Relaxed structures: Pnma SrGd2O4(001) on Fd-3m Ge(110)

2 cells of SrGd2O4(001) on 3 of Ge(110), with [010] along [1-1-2]; the film is strained by +0.4% and −2.5% in the plane and +0.8% along its normal. The learned potential PET-MAD placed the film on the substrate, for up to three pairs of terminations. DFT then relaxed up to 6 Å on each side of the interface, with the rest of the substrate held and the rest of the film rigid, and the same atoms of each slab alone.

The interface (32 Gd, 66 Ge, 6 H, 64 O and 16 Sr atoms), relaxed in r2SCAN+rVV10:
184
Lattice="4.0008 5.658 0 -8.0016 5.658 0 0 0 60.48" pbc="T T F"
H 0.011 1.942 7.357
H -6 5.136 7.353
H -1.999 5.136 7.353
H 2.002 5.136 7.353
H -3.99 7.6 7.357
H 0.011 7.6 7.357
Ge -3.997 2.852 8.598
Ge 0.004 2.852 8.598
Ge -1.997 4.229 8.598
Ge 2.004 4.229 8.598
Ge -3.997 8.509 8.598
Ge -1.997 9.887 8.598
Ge 0.004 1.418 10.569
Ge -5.998 5.659 10.57
Ge -1.997 5.659 10.57
Ge 2.004 5.659 10.57
Ge -3.997 7.076 10.569
Ge 0.004 7.076 10.569
Ge -3.999 2.829 12.572
Ge 0.002 2.829 12.572
Ge -5.999 4.246 12.572
Ge -1.998 4.246 12.572
Ge 2.003 4.246 12.572
Ge -3.999 8.487 12.572
Ge 0 1.415 14.573
Ge -6.001 5.658 14.573
Ge -2 5.658 14.573
Ge 2 5.658 14.573
Ge -4.001 7.072 14.573
Ge 0 7.072 14.573
Ge -4.001 2.829 16.573
Ge 0 2.829 16.573
Ge -6.001 4.244 16.573
Ge -2 4.244 16.573
Ge 2 4.244 16.573
Ge -4.001 8.487 16.573
Ge 0 1.415 18.574
Ge -6.001 5.658 18.574
Ge -2 5.658 18.574
Ge 2 5.658 18.574
Ge -4.001 7.072 18.574
Ge 0 7.072 18.574
Ge -4.001 2.829 20.574
Ge 0 2.829 20.574
Ge -6.001 4.244 20.574
Ge -2 4.244 20.574
Ge 2 4.244 20.574
Ge -4.001 8.487 20.574
Ge 0 1.415 22.575
Ge -6.001 5.658 22.575
Ge -2 5.658 22.575
Ge 2 5.658 22.575
Ge -4.001 7.072 22.575
Ge 0 7.072 22.575
Ge -3.993 2.843 24.536
Ge -1.982 4.224 24.54
Ge 0.034 2.826 24.611
Ge -5.999 4.245 24.578
Ge 2.035 4.254 24.58
Ge -3.991 8.47 24.582
Ge 2.016 5.7 26.544
Ge -3.955 6.987 26.538
Ge -0.007 7.064 26.482
Ge -1.946 5.57 26.552
Ge -5.99 5.66 26.583
Ge 0.028 1.445 26.676
Ge -4.113 8.589 28.388
Ge -1.914 9.726 28.455
Ge 0.063 3.084 28.586
Ge 0.133 8.184 28.614
Ge -2.084 4.371 28.686
Ge 2.048 4.574 28.7
O -6.11 4.947 30.143
O -4.143 7.833 30.134
O 0.302 2.385 30.47
Sr -2.222 6.552 30.939
Sr -4.276 3.746 31.257
Gd -5.864 6.9 31.314
Gd -1.724 1.763 31.407
Gd -3.897 9.787 31.405
Gd 0.441 4.541 31.554
O 0.058 6.832 31.822
O -1.827 4.07 31.86
O 2.423 5.358 31.928
O -4.163 5.785 32.58
O -2.275 8.64 32.595
O -5.393 8.516 32.846
O -7.153 5.893 32.892
O -1.731 1.919 33.682
O 0.263 4.638 33.772
Gd -1.994 4.186 34.101
Gd 0.021 6.981 34.115
Gd -3.726 7.519 34.106
Gd -5.734 4.718 34.177
Sr 2.687 5.135 34.438
Sr 0.693 2.271 34.587
O -4.028 3.471 34.939
O -2.014 6.344 34.976
O -5.184 6.459 35.412
O -3.257 9.312 35.357
O -1.235 3.645 36.173
O 0.765 6.474 36.173
O -0.036 0.664 36.6
O 1.965 3.494 36.6
Sr -3.315 5.127 36.967
Sr -1.315 7.956 36.967
Gd -1.735 1.872 37.433
Gd 0.266 4.701 37.433
Gd -5.996 6.969 37.462
Gd -3.996 9.798 37.462
O -5.76 4.735 37.836
O -3.759 7.564 37.836
O -3.375 2.99 38.594
O -1.374 5.819 38.594
O -0.272 2.999 38.996
O 1.729 5.828 38.996
O -5.892 6.91 39.753
O -3.891 9.739 39.753
Gd -5.656 4.673 40.127
Gd -3.655 7.502 40.127
Gd -1.914 4.114 40.155
Gd 0.087 6.943 40.155
Sr -0.333 0.864 40.622
Sr 1.668 3.693 40.622
O -3.613 5.322 40.988
O -1.612 8.151 40.988
O -2.413 2.342 41.417
O -0.413 5.171 41.417
O -6.416 5.173 42.209
O -4.416 8.002 42.209
O 0.388 2.494 42.641
O 2.389 5.323 42.641
Sr -4.333 3.694 43.006
Sr -2.332 6.523 43.006
Gd -1.654 1.844 43.501
Gd 0.346 4.673 43.501
Gd -5.914 6.942 43.472
Gd -3.914 9.771 43.472
O -1.891 4.081 43.875
O 0.11 6.91 43.875
O -4.273 5.827 44.631
O -2.273 8.656 44.631
O -7.375 5.818 45.034
O -5.375 8.647 45.034
O -1.758 1.907 45.79
O 0.243 4.736 45.79
Gd -1.994 4.143 46.165
Gd -5.735 4.701 46.194
Gd 0.006 6.972 46.165
Gd -3.735 7.53 46.194
Sr 0.686 2.294 46.66
Sr 2.686 5.123 46.66
O -4.036 3.494 47.028
O -2.035 6.323 47.028
O -5.237 6.475 47.454
O -3.236 9.304 47.454
O -1.235 3.645 48.249
O 0.765 6.474 48.249
O 0 0.651 48.65
O 2 3.48 48.65
Sr -3.275 5.092 49.057
Sr -1.275 7.921 49.057
Gd -1.723 1.869 49.467
Gd 0.277 4.698 49.467
Gd -5.999 7.014 49.518
Gd -3.999 9.843 49.518
O -5.75 4.716 49.859
O -3.749 7.545 49.859
O -3.33 3.005 50.609
O -1.33 5.834 50.609
O -0.093 2.839 50.875
O 1.907 5.668 50.875
O -5.796 6.871 51.914
O -3.795 9.7 51.914
Gd -5.412 4.478 51.987
Gd -3.412 7.307 51.987
Gd -1.778 4.032 52.272
Gd 0.223 6.861 52.272
Sr -0.244 0.825 52.408
Sr 1.757 3.654 52.408
O -3.533 5.271 52.663
O -1.533 8.1 52.663
O -2.021 2.083 53.173
O -0.021 4.912 53.173

The strained slab of Pnma SrGd2O4(001) alone (32 Gd, 64 O and 16 Sr atoms), relaxed in r2SCAN+rVV10:
112
Lattice="4.0008 5.658 0 -8.0016 5.658 0 0 0 35.84" pbc="T T F"
O -5.909 4.832 6.478
O -3.909 7.661 6.478
O 0.553 2.385 6.895
O 2.553 5.214 6.895
Sr -4.149 3.587 7.271
Sr -2.148 6.416 7.271
Gd -5.703 6.808 7.37
Gd -3.702 9.637 7.37
Gd -1.296 1.571 7.697
Gd 0.704 4.4 7.697
O -1.711 3.986 7.774
O 0.289 6.815 7.774
O -4.005 5.607 8.812
O -2.005 8.437 8.812
O -7.315 5.826 9.035
O -5.314 8.655 9.035
O -1.67 1.835 9.858
O 0.33 4.664 9.858
Gd -1.955 4.157 10.167
Gd -5.678 4.668 10.226
Gd 0.045 6.986 10.167
Gd -3.678 7.497 10.226
Sr 0.76 2.24 10.692
Sr 2.76 5.069 10.692
O -3.957 3.452 11.075
O -1.956 6.281 11.075
O -5.169 6.43 11.484
O -3.169 9.259 11.484
O -1.186 3.614 12.262
O 0.815 6.443 12.262
O 0.014 0.633 12.689
O 2.014 3.462 12.689
Sr -3.266 5.095 13.057
Sr -1.265 7.925 13.057
Gd -1.685 1.841 13.523
Gd 0.315 4.67 13.523
Gd -5.947 6.938 13.552
Gd -3.946 9.767 13.552
O -5.71 4.704 13.925
O -3.71 7.533 13.925
O -3.325 2.958 14.683
O -1.325 5.787 14.683
O -0.222 2.968 15.085
O 1.778 5.797 15.085
O -5.842 6.878 15.842
O -3.842 9.707 15.842
Gd -1.864 4.082 16.244
Gd -5.606 4.642 16.216
Gd 0.136 6.912 16.244
Gd -3.606 7.471 16.216
Sr -0.283 0.833 16.711
Sr 1.717 3.662 16.711
O -3.563 5.291 17.077
O -1.563 8.12 17.077
O -2.364 2.31 17.506
O -0.364 5.139 17.506
O -6.367 5.141 18.299
O -4.366 7.971 18.299
O 0.438 2.463 18.731
O 2.438 5.292 18.731
Sr -4.283 3.662 19.095
Sr -2.283 6.492 19.095
Gd -1.605 1.813 19.59
Gd 0.396 4.642 19.59
Gd -5.865 6.911 19.562
Gd -3.864 9.74 19.562
O -1.841 4.05 19.964
O 0.159 6.879 19.964
O -4.224 5.796 20.72
O -2.223 8.625 20.72
O -7.326 5.786 21.123
O -5.325 8.615 21.123
O -1.708 1.875 21.879
O 0.292 4.704 21.879
Gd -1.945 4.111 22.254
Gd -5.686 4.669 22.283
Gd 0.056 6.94 22.254
Gd -3.686 7.498 22.283
Sr 0.735 2.263 22.749
Sr 2.735 5.092 22.749
O -3.986 3.462 23.117
O -1.986 6.291 23.117
O -5.187 6.444 23.543
O -3.187 9.273 23.543
O -1.186 3.614 24.338
O 0.815 6.443 24.338
O 0.049 0.62 24.74
O 2.05 3.449 24.74
Sr -3.226 5.06 25.146
Sr -1.226 7.889 25.146
Gd -1.674 1.838 25.556
Gd 0.326 4.667 25.556
Gd -5.949 6.982 25.608
Gd -3.949 9.812 25.608
O -5.7 4.685 25.948
O -3.7 7.514 25.948
O -3.281 2.973 26.698
O -1.28 5.802 26.698
O -0.044 2.808 26.964
O 1.957 5.637 26.964
O -5.746 6.839 28.003
O -3.746 9.668 28.003
Gd -5.363 4.447 28.076
Gd -3.362 7.276 28.076
Gd -1.728 4 28.361
Gd 0.272 6.83 28.361
Sr -0.194 0.793 28.497
Sr 1.806 3.622 28.497
O -3.484 5.239 28.752
O -1.483 8.068 28.752
O -1.972 2.051 29.263
O 0.029 4.881 29.263
